Relaxed point defects in P8S5In5 (C2)

Each is one defect in a periodic cell, named by the atoms that it adds and removes. Nearby atoms may have rearranged, and its site needn't be the most stable one. Unless it was free, the lattice is the bulk crystal's, which may come from another functional.

One interstitial In atom (In21P32S20, charge -1), relaxed in r2SCAN+rVV10:
73
Lattice="9.4682 -3.301 -0.5706 0 -13.2042 0 0.8465 -6.6021 -14.1734" pbc="T T T"
P 7.718 -21.219 -13.682
P 7.747 -17.878 -13.597
P 6.216 -16.238 -13.626
P 7.73 -14.626 -13.606
P 7.773 -11.295 -13.6
P 6.265 -9.684 -13.595
P 6.265 -19.546 -13.549
P 3.205 -17.946 -13.457
P 6.291 -12.949 -13.509
P 1.777 -16.286 -13.436
P 3.148 -14.574 -13.391
P 3.056 -11.303 -13.341
P 1.592 -9.648 -13.253
P 3.095 -8.017 -13.337
P 1.664 -19.536 -13.233
P 1.602 -12.977 -13.199
In 9.401 -19.699 -12.016
S 9.55 -8.85 -10.739
S 9.537 -15.883 -10.144
S 7.672 -12.588 -10.08
S 5.755 -9.272 -9.969
S 5.755 -15.867 -9.935
S 7.628 -19.135 -9.84
S 3.86 -12.57 -9.841
S 3.86 -5.966 -9.844
S 1.934 -9.208 -9.706
S 1.999 -15.795 -9.564
In 9.562 -11.165 -8.983
In 7.857 -8.359 -8.92
In 9.622 -17.992 -8.798
In 7.744 -14.725 -8.821
In 5.862 -11.481 -8.777
In 5.732 -18.015 -8.65
In 4.026 -14.706 -8.554
In 3.928 -8.177 -8.626
In 1.928 -4.97 -8.583
In 2.031 -11.396 -8.525
In 7.96 -8.3 -6.152
In 9.794 -18.094 -6.06
In 7.871 -14.799 -6.043
In 6.009 -11.533 -5.988
In 5.972 -4.911 -5.904
In 4.128 -14.859 -5.786
In 2.199 -11.459 -5.757
In 4.09 -8.273 -5.843
In 2.111 -5.002 -5.811
In 0.338 -8.564 -5.665
S 7.941 -6.083 -4.889
S 6.117 -9.322 -4.806
S 6.09 -15.949 -4.669
S 7.844 -12.665 -4.742
S 4.15 -12.629 -4.679
S 4.109 -6.038 -4.695
S 0.386 -6.189 -4.494
S 2.281 -2.809 -4.537
S 0.403 -12.568 -4.376
S 2.426 -9.394 -4.359
P 9.197 -12.946 -1.738
P 9.188 -6.353 -1.651
P 9.21 -16.268 -1.603
P 7.754 -14.611 -1.592
P 9.187 -9.656 -1.593
P 7.716 -11.303 -1.527
P 4.432 -9.617 -1.484
P 7.715 -8.005 -1.537
P 7.72 -4.697 -1.536
P 4.524 -12.985 -1.415
P 3.019 -11.334 -1.417
P 2.965 -7.934 -1.363
P 4.489 -6.315 -1.369
P 4.4 -3.084 -1.429
P 2.994 -14.592 -1.298
P 2.932 -4.736 -1.309

One interstitial In atom (In21P32S20, charge -3), relaxed in r2SCAN+rVV10:
73
Lattice="9.4682 -3.301 -0.5706 0 -13.2042 0 0.8465 -6.6021 -14.1734" pbc="T T T"
P 7.596 -21.274 -13.62
P 7.666 -17.939 -13.555
P 6.106 -16.273 -13.601
P 7.623 -14.661 -13.595
P 7.645 -11.318 -13.592
P 6.107 -9.73 -13.604
P 6.15 -19.582 -13.522
P 3.099 -17.982 -13.47
P 6.178 -12.987 -13.505
P 1.671 -16.311 -13.432
P 3.061 -14.609 -13.402
P 2.962 -11.332 -13.38
P 1.541 -19.562 -13.27
P 2.986 -8.04 -13.338
P 1.512 -13.009 -13.212
P 1.493 -9.685 -13.238
In 9.316 -19.755 -12.011
S 9.524 -8.845 -10.602
S 3.915 -12.243 -10.233
S 9.533 -15.751 -10.093
S 7.754 -12.502 -10.078
S 5.824 -9.109 -9.979
S 7.631 -18.949 -9.862
S 1.914 -15.734 -9.799
S 5.666 -15.606 -9.801
S 1.978 -9.033 -9.769
S 3.945 -5.781 -9.751
In 9.627 -11.088 -8.955
In 5.848 -11.402 -8.905
In 7.83 -8.101 -8.876
In 9.73 -17.905 -8.822
In 7.727 -14.612 -8.726
In 2.153 -11.295 -8.665
In 3.965 -8.045 -8.647
In 1.972 -4.775 -8.57
In 5.778 -17.729 -8.528
In 3.714 -14.272 -8.518
In 6.056 -11.608 -6.098
In 8.085 -8.353 -6.144
In 4.448 -15.205 -5.867
In 7.914 -14.881 -5.939
In 2.415 -11.562 -5.907
In 4.175 -8.27 -5.886
In 2.216 -4.957 -5.801
In 6.168 -4.867 -5.813
In 0.455 -8.654 -5.713
In 0.492 -14.836 -5.517
S 6.189 -9.382 -4.889
S 8.111 -6.169 -4.878
S 4.292 -12.781 -4.786
S 7.94 -12.638 -4.798
S 4.225 -6.044 -4.74
S 0.603 -12.573 -4.482
S 0.517 -6.26 -4.536
S 2.377 -2.839 -4.47
S 2.546 -9.458 -4.432
S 6.48 -16.12 -4.303
P 9.088 -12.976 -1.722
P 9.069 -16.293 -1.639
P 9.075 -9.695 -1.591
P 9.083 -6.378 -1.626
P 7.622 -14.615 -1.542
P 7.594 -11.34 -1.497
P 4.353 -9.647 -1.467
P 7.608 -8.033 -1.526
P 7.591 -4.738 -1.529
P 4.434 -13.02 -1.404
P 2.931 -11.359 -1.424
P 2.86 -7.976 -1.376
P 4.381 -6.347 -1.372
P 2.81 -4.776 -1.354
P 4.284 -3.119 -1.449
P 2.882 -14.613 -1.3

One interstitial In atom (In21P32S20, charge +2, atomic moments summing to 0.6 μB), relaxed in r2SCAN+rVV10:
73
Lattice="9.4682 -3.301 -0.5706 0 -13.2042 0 0.8465 -6.6021 -14.1734" pbc="T T T"
P 7.472 -17.934 -13.751
P 7.607 -21.236 -13.563
P 6.08 -16.25 -13.571
P 7.613 -14.647 -13.581
P 7.622 -11.325 -13.561
P 6.089 -19.621 -13.45
P 6.137 -9.689 -13.511
P 2.943 -14.643 -13.394
P 6.152 -12.985 -13.431
P 2.876 -17.948 -13.307
P 1.438 -16.266 -13.333
P 1.468 -13.004 -13.313
P 2.881 -11.298 -13.288
P 2.858 -8.04 -13.261
P 1.365 -9.688 -13.188
P 1.393 -6.384 -13.196
In 9.57 -17.941 -12.023
S 9.72 -9.256 -10.289
S 7.846 -12.592 -10.163
S 9.706 -15.945 -10.083
S 5.966 -9.223 -10.055
S 7.922 -19.104 -9.994
S 5.91 -15.844 -10.021
S 4.028 -12.575 -9.958
S 4.046 -5.939 -9.951
S 2.171 -9.266 -9.812
S 2.078 -15.797 -9.627
In 9.807 -11.462 -9.069
In 7.838 -14.729 -8.865
In 6.01 -11.447 -8.883
In 7.932 -8.201 -8.894
In 5.959 -18.024 -8.785
In 4.138 -8.137 -8.719
In 9.818 -18.059 -8.633
In 4.142 -14.704 -8.642
In 2.284 -11.435 -8.576
In 2.217 -4.906 -8.579
In 8.08 -14.765 -6.093
In 6.162 -11.436 -6.095
In 8.078 -8.171 -6.114
In 6.166 -4.839 -6.008
In 4.305 -14.752 -5.853
In 4.3 -8.155 -5.936
In 2.397 -11.455 -5.797
In 2.387 -4.864 -5.801
In 0.502 -8.14 -5.717
In 0.519 -14.744 -5.323
S 8.125 -12.528 -4.981
S 6.271 -15.87 -4.769
S 6.246 -9.278 -4.825
S 8.068 -5.999 -4.847
S 4.375 -12.531 -4.708
S 4.35 -5.967 -4.714
S 2.465 -9.251 -4.624
S 2.536 -15.918 -4.501
S 0.584 -5.963 -4.467
S 0.602 -12.464 -4.361
P 8.985 -13 -1.692
P 8.968 -9.676 -1.667
P 8.976 -16.294 -1.596
P 7.513 -11.341 -1.642
P 9.019 -6.373 -1.609
P 7.51 -14.643 -1.517
P 7.526 -8.009 -1.53
P 7.516 -4.744 -1.513
P 4.263 -9.693 -1.422
P 4.24 -13.013 -1.291
P 2.787 -11.344 -1.265
P 2.835 -7.997 -1.329
P 4.322 -6.36 -1.284
P 4.27 -3.064 -1.35
P 2.825 -4.735 -1.245
P 2.76 -1.446 -1.211

One interstitial P atom (In20P33S20, charge +1), loosely relaxed in r2SCAN+rVV10:
73
Lattice="9.4682 -3.301 -0.5706 0 -13.2042 0 0.8465 -6.6021 -14.1734" pbc="T T T"
P 5.916 -16.378 -13.702
P 7.501 -17.936 -13.562
P 7.507 -21.203 -13.528
P 2.834 -17.729 -13.548
P 7.462 -11.279 -13.456
P 6.004 -9.622 -13.484
P 6.012 -19.566 -13.4
P 7.321 -14.62 -13.391
P 5.923 -12.896 -13.385
P 2.779 -14.546 -13.268
P 2.759 -11.278 -13.255
P 2.877 -8.019 -13.265
P 1.277 -16.173 -13.197
P 1.281 -12.919 -13.2
P 1.503 -19.498 -13.085
P 1.316 -9.61 -13.09
P 4.445 -17.032 -12.216
S 9.763 -15.883 -10.26
S 9.75 -9.28 -10.246
S 7.876 -19.199 -10.137
S 7.895 -12.593 -10.122
S 6.066 -15.855 -9.963
S 5.99 -9.278 -10.008
S 4.096 -12.592 -9.942
S 4.068 -6.026 -9.874
S 2.201 -15.888 -9.766
S 2.217 -9.278 -9.759
In 9.832 -18.072 -9.034
In 9.849 -11.469 -9.028
In 8.025 -14.752 -8.857
In 7.951 -8.181 -8.896
In 6.052 -18.098 -8.816
In 6.056 -11.488 -8.823
In 4.178 -14.767 -8.7
In 2.278 -11.501 -8.604
In 4.183 -8.206 -8.64
In 2.25 -4.893 -8.565
In 8.13 -14.779 -6.093
In 8.126 -8.179 -6.114
In 6.214 -11.458 -6.044
In 6.22 -4.862 -6.037
In 4.339 -14.781 -5.92
In 4.35 -8.182 -5.87
In 2.423 -11.493 -5.831
In 2.431 -4.881 -5.798
In 0.535 -14.77 -5.685
In 0.538 -8.153 -5.68
S 8.177 -12.559 -4.934
S 8.179 -5.967 -4.93
S 6.294 -15.884 -4.799
S 6.315 -9.29 -4.777
S 4.398 -12.574 -4.723
S 4.407 -5.967 -4.701
S 2.509 -15.883 -4.606
S 2.495 -9.3 -4.604
S 0.635 -12.587 -4.453
S 0.632 -5.973 -4.444
P 8.911 -12.918 -1.597
P 8.799 -9.595 -1.565
P 8.968 -16.235 -1.474
P 7.484 -14.602 -1.458
P 2.739 -11.314 -1.464
P 7.389 -11.294 -1.51
P 4.123 -9.597 -1.53
P 8.858 -6.356 -1.453
P 7.326 -7.967 -1.357
P 7.457 -4.655 -1.372
P 4.207 -12.973 -1.272
P 4.151 -6.305 -1.258
P 4.184 -3.047 -1.343
P 2.708 -14.599 -1.234
P 2.658 -7.937 -1.232
P 2.673 -4.662 -1.214

One interstitial P atom (In20P33S20, charge +3), relaxed in r2SCAN+rVV10:
73
Lattice="9.4682 -3.301 -0.5706 0 -13.2042 0 0.8465 -6.6021 -14.1734" pbc="T T T"
P 7.656 -21.11 -13.698
P 7.723 -17.734 -13.582
P 6.199 -16.138 -13.462
P 7.657 -14.476 -13.507
P 7.659 -11.202 -13.546
P 6.203 -9.558 -13.362
P 6.278 -19.393 -13.278
P 1.345 -19.265 -13.276
P 2.926 -17.72 -13.31
P 1.372 -16.165 -13.342
P 6.173 -12.836 -13.319
P 2.804 -14.453 -13.164
P 1.306 -12.824 -13.141
P 2.765 -11.15 -13.112
P 1.228 -9.539 -13.101
P 2.704 -7.873 -12.983
P 9.617 -21.168 -12.347
S 9.692 -15.981 -10.315
S 9.659 -9.417 -10.29
S 7.827 -19.303 -10.185
S 7.797 -12.683 -10.186
S 5.908 -15.98 -10.066
S 4.012 -12.686 -9.976
S 5.908 -9.359 -10.014
S 3.992 -6.08 -9.969
S 2.124 -15.973 -9.843
S 2.145 -9.386 -9.811
In 9.779 -18.15 -9.064
In 7.882 -14.887 -8.969
In 9.769 -11.696 -9.032
In 5.969 -18.176 -8.87
In 7.832 -8.249 -8.876
In 5.968 -11.588 -8.847
In 4.11 -14.854 -8.724
In 4.082 -8.253 -8.684
In 2.201 -11.609 -8.618
In 2.229 -4.947 -8.598
In 8.041 -14.879 -6.196
In 6.119 -11.548 -6.071
In 8.057 -8.275 -6.11
In 6.15 -4.958 -6.082
In 4.253 -14.861 -5.933
In 4.258 -8.256 -5.905
In 2.364 -11.57 -5.835
In 2.363 -4.952 -5.812
In 0.478 -14.854 -5.709
In 0.484 -8.256 -5.669
S 8.089 -12.67 -4.999
S 8.112 -6.053 -4.967
S 6.226 -15.976 -4.855
S 6.225 -9.373 -4.819
S 4.326 -12.665 -4.719
S 4.335 -6.043 -4.734
S 2.435 -15.968 -4.603
S 2.438 -9.383 -4.593
S 0.54 -12.657 -4.502
S 0.569 -6.066 -4.48
P 8.93 -16.146 -1.654
P 7.54 -14.451 -1.654
P 8.995 -12.8 -1.738
P 7.514 -11.148 -1.564
P 8.993 -9.493 -1.601
P 9.01 -6.221 -1.581
P 7.507 -7.854 -1.492
P 7.478 -4.611 -1.52
P 4.314 -9.475 -1.288
P 2.927 -11.193 -1.219
P 4.323 -12.901 -1.11
P 2.785 -7.865 -1.124
P 4.244 -6.197 -1.127
P 4.169 -2.868 -1.148
P 2.729 -14.412 -0.957
P 2.755 -4.56 -1.035

One interstitial P atom (In20P33S20, charge -1), loosely relaxed in r2SCAN+rVV10:
73
Lattice="9.4682 -3.301 -0.5706 0 -13.2042 0 0.8465 -6.6021 -14.1734" pbc="T T T"
P 6.149 -16.374 -13.563
P 7.581 -14.701 -13.575
P 7.553 -11.347 -13.579
P 6.086 -9.732 -13.599
P 7.706 -17.988 -13.484
P 1.477 -16.393 -13.465
P 6.139 -13.034 -13.465
P 7.936 -21.191 -13.354
P 6.25 -19.679 -13.334
P 2.958 -18.047 -13.335
P 2.919 -14.695 -13.294
P 2.852 -11.426 -13.298
P 2.928 -8.129 -13.252
P 1.39 -13.088 -13.175
P 1.408 -9.753 -13.187
P 1.463 -6.468 -13.178
P 9.56 -19.818 -12.486
S 9.701 -15.826 -10.268
S 9.695 -9.241 -10.248
S 7.832 -12.538 -10.122
S 5.925 -9.206 -10.053
S 7.766 -19.102 -10.008
S 5.916 -15.815 -9.985
S 4.029 -12.545 -9.921
S 4.024 -5.916 -9.907
S 2.157 -9.217 -9.768
S 2.234 -15.776 -9.696
In 9.801 -18.008 -9.035
In 9.792 -11.419 -9.022
In 7.901 -14.732 -8.912
In 5.986 -11.408 -8.858
In 7.886 -8.145 -8.903
In 5.934 -17.99 -8.734
In 4.129 -8.106 -8.687
In 4.174 -14.674 -8.585
In 2.211 -11.434 -8.602
In 2.193 -4.823 -8.597
In 8.055 -14.75 -6.129
In 6.123 -11.394 -6.069
In 8.053 -8.146 -6.129
In 6.132 -4.794 -5.964
In 4.267 -8.122 -5.896
In 4.303 -14.711 -5.805
In 2.367 -11.433 -5.817
In 2.357 -4.825 -5.814
In 0.481 -14.708 -5.682
In 0.482 -8.113 -5.678
S 8.083 -12.515 -4.988
S 8.121 -5.931 -4.951
S 6.232 -9.232 -4.798
S 6.272 -15.823 -4.723
S 4.341 -12.48 -4.672
S 4.309 -5.926 -4.682
S 2.43 -15.842 -4.581
S 2.438 -9.246 -4.592
S 0.569 -12.52 -4.455
S 0.558 -5.924 -4.453
P 9 -13.064 -1.779
P 9.024 -16.368 -1.556
P 9.015 -9.768 -1.574
P 9.039 -6.439 -1.593
P 7.547 -11.413 -1.451
P 7.569 -8.091 -1.497
P 7.543 -4.802 -1.489
P 7.586 -14.707 -1.354
P 4.283 -9.748 -1.367
P 2.927 -11.49 -1.254
P 4.251 -6.439 -1.289
P 2.678 -4.87 -1.254
P 4.21 -3.24 -1.349
P 4.443 -13.137 -1.183
P 2.795 -8.102 -1.241
P 2.862 -1.494 -1.19

One interstitial P atom (In20P33S20, charge -3), loosely relaxed in r2SCAN+rVV10:
73
Lattice="9.4682 -3.301 -0.5706 0 -13.2042 0 0.8465 -6.6021 -14.1734" pbc="T T T"
P 6.225 -16.425 -13.582
P 7.645 -14.746 -13.608
P 7.633 -11.394 -13.57
P 6.155 -9.787 -13.552
P 7.801 -18.039 -13.489
P 1.539 -16.43 -13.484
P 6.211 -13.077 -13.476
P 8.03 -21.222 -13.378
P 6.325 -19.727 -13.351
P 3.029 -18.081 -13.341
P 2.987 -14.737 -13.3
P 2.913 -11.467 -13.3
P 1.452 -13.135 -13.181
P 1.474 -9.791 -13.19
P 2.999 -8.168 -13.23
P 1.533 -6.504 -13.167
P 9.614 -19.838 -12.512
S 9.616 -15.458 -10.707
S 7.584 -19.1 -10.152
S 7.695 -12.394 -10.135
S 9.609 -9.119 -10.129
S 5.79 -9.121 -9.982
S 5.733 -15.724 -9.938
S 3.943 -12.492 -9.879
S 3.854 -5.785 -9.852
S 2.055 -9.072 -9.756
S 1.962 -15.551 -9.544
In 7.872 -14.715 -9.055
In 9.352 -17.563 -8.971
In 9.663 -11.343 -9.004
In 7.766 -8.002 -8.852
In 5.877 -17.936 -8.757
In 5.874 -11.33 -8.813
In 2.016 -11.372 -8.721
In 4.001 -7.974 -8.653
In 3.98 -14.608 -8.492
In 2.067 -4.597 -8.484
In 8.072 -14.802 -6.284
In 7.956 -8.078 -6.081
In 6.069 -11.423 -6.047
In 6.093 -4.831 -5.98
In 2.231 -11.506 -5.926
In 4.177 -8.133 -5.883
In 0.509 -15.131 -5.722
In 4.203 -14.748 -5.721
In 0.382 -8.108 -5.67
In 2.295 -4.71 -5.721
S 8.022 -12.563 -4.985
S 6.286 -15.811 -4.829
S 6.136 -9.26 -4.789
S 7.953 -5.957 -4.783
S 4.232 -12.45 -4.705
S 2.33 -9.309 -4.653
S 4.239 -5.96 -4.673
S 0.502 -12.681 -4.605
S 0.465 -5.92 -4.456
S 2.604 -15.916 -4.235
P 9.077 -13.102 -1.811
P 9.11 -16.413 -1.558
P 9.094 -9.808 -1.587
P 9.11 -6.471 -1.606
P 7.621 -11.454 -1.464
P 7.646 -8.131 -1.525
P 7.611 -4.832 -1.488
P 7.67 -14.751 -1.38
P 4.341 -9.791 -1.377
P 2.984 -11.532 -1.266
P 4.323 -6.473 -1.3
P 2.744 -4.903 -1.253
P 4.296 -3.281 -1.305
P 4.516 -13.17 -1.199
P 2.864 -8.136 -1.25
P 2.944 -1.535 -1.168

One interstitial P atom (In20P33S20, charge -2, atomic moments summing to 0.5 μB), loosely relaxed in r2SCAN+rVV10:
73
Lattice="9.4682 -3.301 -0.5706 0 -13.2042 0 0.8465 -6.6021 -14.1734" pbc="T T T"
P 6.215 -16.422 -13.586
P 7.639 -14.745 -13.6
P 7.621 -11.396 -13.583
P 6.156 -9.78 -13.594
P 7.781 -18.037 -13.496
P 1.535 -16.432 -13.479
P 6.2 -13.079 -13.484
P 8.009 -21.228 -13.379
P 6.314 -19.725 -13.352
P 3.024 -18.086 -13.337
P 2.984 -14.74 -13.296
P 2.919 -11.471 -13.312
P 1.456 -13.133 -13.177
P 1.476 -9.799 -13.197
P 2.996 -8.174 -13.24
P 1.53 -6.511 -13.167
P 9.603 -19.834 -12.514
S 9.611 -15.623 -10.508
S 9.608 -9.155 -10.182
S 7.645 -19.065 -10.085
S 7.713 -12.442 -10.122
S 5.774 -15.74 -9.97
S 5.803 -9.131 -10.021
S 3.937 -12.485 -9.89
S 3.894 -5.823 -9.864
S 2.05 -9.116 -9.754
S 2.052 -15.635 -9.606
In 9.548 -17.75 -9.006
In 7.84 -14.704 -8.988
In 9.673 -11.354 -9
In 7.778 -8.043 -8.881
In 5.882 -11.334 -8.831
In 5.872 -17.931 -8.746
In 2.059 -11.372 -8.651
In 4.014 -8.014 -8.661
In 4.037 -14.61 -8.533
In 2.079 -4.681 -8.522
In 8.018 -14.778 -6.214
In 6.052 -11.382 -6.052
In 7.963 -8.079 -6.11
In 6.056 -4.785 -5.971
In 2.245 -11.45 -5.86
In 4.174 -8.103 -5.878
In 4.222 -14.707 -5.761
In 2.266 -4.735 -5.757
In 0.445 -14.924 -5.685
In 0.387 -8.089 -5.659
S 8.005 -12.536 -4.992
S 7.975 -5.919 -4.853
S 6.238 -15.799 -4.763
S 6.142 -9.218 -4.789
S 4.239 -12.442 -4.687
S 4.216 -5.914 -4.673
S 2.339 -9.258 -4.61
S 0.486 -12.601 -4.528
S 2.483 -15.847 -4.388
S 0.458 -5.897 -4.443
P 9.073 -13.106 -1.805
P 9.102 -16.415 -1.554
P 9.089 -9.812 -1.58
P 9.109 -6.478 -1.608
P 7.618 -11.456 -1.464
P 7.643 -8.134 -1.517
P 7.611 -4.84 -1.493
P 7.662 -14.753 -1.378
P 4.333 -9.791 -1.381
P 2.979 -11.534 -1.262
P 4.315 -6.483 -1.308
P 2.74 -4.91 -1.267
P 4.278 -3.281 -1.342
P 4.508 -13.174 -1.2
P 2.851 -8.14 -1.248
P 2.931 -1.535 -1.18

One interstitial S atom (In20P32S21, charge +2), relaxed in r2SCAN+rVV10:
73
Lattice="9.4682 -3.301 -0.5706 0 -13.2042 0 0.8465 -6.6021 -14.1734" pbc="T T T"
P 5.937 -16.36 -13.727
P 2.797 -17.708 -13.57
P 7.506 -21.21 -13.513
P 7.483 -17.93 -13.523
P 5.982 -9.612 -13.471
P 6.022 -19.59 -13.417
P 7.318 -14.593 -13.359
P 5.909 -12.875 -13.379
P 7.451 -11.262 -13.433
P 2.762 -14.484 -13.296
P 2.877 -7.999 -13.264
P 1.292 -16.137 -13.169
P 1.28 -12.875 -13.185
P 2.773 -11.244 -13.241
P 1.495 -19.487 -13.059
P 1.314 -9.587 -13.072
S 4.438 -17.026 -12.303
S 9.767 -15.906 -10.271
S 9.754 -9.297 -10.244
S 7.878 -19.218 -10.136
S 7.894 -12.608 -10.132
S 6.042 -15.887 -9.987
S 5.998 -9.293 -10.015
S 4.095 -12.611 -9.949
S 4.069 -6.022 -9.887
S 2.209 -15.907 -9.775
S 2.22 -9.291 -9.773
In 9.836 -18.091 -9.035
In 9.854 -11.489 -9.028
In 8.014 -14.775 -8.887
In 7.955 -8.2 -8.888
In 6.056 -18.118 -8.806
In 6.054 -11.503 -8.826
In 4.176 -14.78 -8.695
In 4.185 -8.216 -8.659
In 2.278 -11.514 -8.613
In 2.25 -4.907 -8.56
In 8.128 -14.798 -6.114
In 8.135 -8.194 -6.108
In 6.226 -11.471 -6.044
In 6.232 -4.879 -6.025
In 4.349 -14.8 -5.914
In 4.362 -8.192 -5.885
In 2.429 -11.508 -5.838
In 2.439 -4.899 -5.79
In 0.544 -14.786 -5.681
In 0.545 -8.172 -5.676
S 8.183 -12.584 -4.934
S 8.192 -5.984 -4.919
S 6.308 -15.898 -4.797
S 6.319 -9.304 -4.774
S 4.405 -12.586 -4.725
S 4.417 -5.987 -4.696
S 2.517 -15.899 -4.599
S 2.513 -9.316 -4.605
S 0.634 -12.595 -4.462
S 0.638 -5.993 -4.437
P 8.893 -12.903 -1.578
P 8.804 -9.567 -1.554
P 8.962 -16.21 -1.473
P 2.75 -11.305 -1.461
P 7.397 -11.266 -1.486
P 4.104 -9.567 -1.532
P 7.468 -14.588 -1.45
P 8.848 -6.338 -1.433
P 4.209 -12.974 -1.287
P 7.316 -7.954 -1.347
P 2.645 -7.895 -1.257
P 4.155 -6.273 -1.267
P 7.451 -4.633 -1.349
P 4.18 -3.029 -1.344
P 2.693 -14.587 -1.245
P 2.664 -4.638 -1.213

One interstitial S atom (In20P32S21, charge -2), loosely relaxed in r2SCAN+rVV10:
73
Lattice="9.4682 -3.301 -0.5706 0 -13.2042 0 0.8465 -6.6021 -14.1734" pbc="T T T"
P 7.575 -17.933 -13.556
P 7.574 -11.328 -13.563
P 7.562 -21.251 -13.525
P 6.092 -16.301 -13.51
P 7.566 -14.651 -13.532
P 6.09 -9.697 -13.499
P 6.104 -19.588 -13.409
P 6.107 -12.988 -13.39
P 2.832 -17.927 -13.28
P 2.838 -14.645 -13.26
P 2.816 -11.33 -13.264
P 1.348 -16.29 -13.171
P 1.368 -13 -13.192
P 1.339 -9.686 -13.166
P 2.838 -8.05 -13.248
P 1.382 -6.39 -13.167
S 9.765 -15.837 -10.33
S 7.834 -12.477 -10.287
S 7.835 -19.203 -10.216
S 9.719 -9.246 -10.224
S 5.927 -15.813 -10.083
S 3.963 -6.018 -10.083
S 5.927 -9.244 -9.982
S 2.243 -15.9 -9.924
S 4.059 -12.57 -9.894
S 2.157 -9.256 -9.755
In 9.87 -18.095 -9.077
In 9.758 -11.465 -9.05
In 5.947 -18.081 -8.864
In 7.929 -14.688 -8.936
In 7.908 -8.104 -8.918
In 6.052 -11.48 -8.839
In 4.136 -14.794 -8.69
In 4.111 -8.086 -8.697
In 2.208 -11.486 -8.593
In 2.278 -4.845 -8.633
S 8.007 -16.956 -7.541
In 8.072 -8.122 -6.155
In 8.101 -14.702 -6.104
In 6.222 -11.471 -6.059
In 6.128 -4.865 -6.028
In 4.305 -14.809 -5.897
In 4.277 -8.108 -5.919
In 2.373 -11.489 -5.833
In 2.442 -4.833 -5.834
In 0.579 -14.799 -5.675
In 0.466 -8.161 -5.698
S 6.238 -9.26 -4.858
S 8.142 -5.998 -4.892
S 4.378 -12.553 -4.759
S 8.157 -12.45 -4.81
S 6.249 -15.843 -4.742
S 2.456 -9.273 -4.642
S 4.3 -5.995 -4.597
S 2.558 -15.931 -4.476
S 0.589 -5.941 -4.536
S 0.65 -12.549 -4.409
P 8.95 -16.295 -1.568
P 8.981 -12.993 -1.581
P 8.943 -9.692 -1.593
P 8.978 -6.388 -1.582
P 7.499 -14.634 -1.472
P 7.485 -11.354 -1.507
P 7.494 -8.03 -1.485
P 7.485 -4.747 -1.513
P 4.23 -9.685 -1.347
P 4.225 -3.083 -1.336
P 4.238 -12.993 -1.247
P 2.766 -11.344 -1.228
P 2.764 -8.03 -1.203
P 4.244 -6.389 -1.224
P 2.764 -4.747 -1.207
P 2.755 -1.427 -1.196

One interstitial S atom (In20P32S21, charge -4), loosely relaxed in r2SCAN+rVV10:
73
Lattice="9.4682 -3.301 -0.5706 0 -13.2042 0 0.8465 -6.6021 -14.1734" pbc="T T T"
P 7.585 -21.242 -13.496
P 7.597 -17.913 -13.536
P 6.087 -16.29 -13.511
P 7.588 -14.646 -13.504
P 7.598 -11.324 -13.52
P 6.118 -9.687 -13.453
P 6.124 -19.577 -13.382
P 6.122 -12.982 -13.38
P 2.854 -17.928 -13.287
P 2.875 -14.644 -13.253
P 1.384 -16.283 -13.172
P 1.384 -13.002 -13.168
P 2.825 -11.319 -13.236
P 2.823 -8.042 -13.218
P 1.379 -6.371 -13.178
P 1.325 -9.691 -13.146
S 9.791 -15.572 -10.562
S 7.629 -19.33 -10.447
S 6.073 -15.872 -10.311
S 7.839 -12.471 -10.167
S 9.741 -9.155 -10.216
S 4.002 -12.588 -9.962
S 5.886 -9.268 -9.954
S 2.169 -8.944 -10.01
S 4.004 -5.78 -9.872
S 1.918 -15.673 -9.758
In 9.331 -17.81 -9.158
In 7.883 -14.803 -9.098
In 9.809 -11.376 -9.092
In 7.881 -8.073 -8.964
In 6.112 -17.906 -8.933
In 5.923 -11.537 -8.861
In 2.231 -11.161 -8.837
In 4.106 -7.987 -8.72
In 2.217 -4.588 -8.528
In 3.042 -14.163 -8.016
S 4.769 -15.707 -7.237
In 8.17 -14.951 -6.321
In 8.174 -8.19 -6.203
In 2.496 -11.797 -6.137
In 6.249 -11.576 -6.107
In 6.375 -4.936 -6.147
In 4.318 -8.211 -5.954
In 0.806 -15.05 -5.886
In 0.625 -8.292 -5.764
In 2.49 -4.741 -5.781
S 8.226 -12.684 -5.055
In 4.594 -15.026 -4.921
S 6.324 -9.346 -4.928
S 8.286 -6.081 -4.931
S 4.465 -6.002 -4.789
S 0.714 -12.716 -4.686
S 2.556 -9.461 -4.717
S 4.471 -12.553 -4.63
S 0.654 -6.083 -4.575
S 6.775 -16.132 -4.521
S 2.574 -2.879 -4.051
P 8.949 -16.287 -1.579
P 8.992 -12.977 -1.578
P 8.963 -9.681 -1.572
P 8.971 -6.379 -1.568
P 7.505 -14.613 -1.451
P 7.497 -11.338 -1.489
P 7.494 -8.029 -1.462
P 7.475 -4.742 -1.479
P 4.273 -9.679 -1.374
P 4.22 -3.076 -1.289
P 4.266 -12.998 -1.224
P 2.801 -11.342 -1.239
P 2.795 -8.026 -1.208
P 4.267 -6.378 -1.219
P 2.766 -4.749 -1.181
P 2.759 -1.415 -1.161
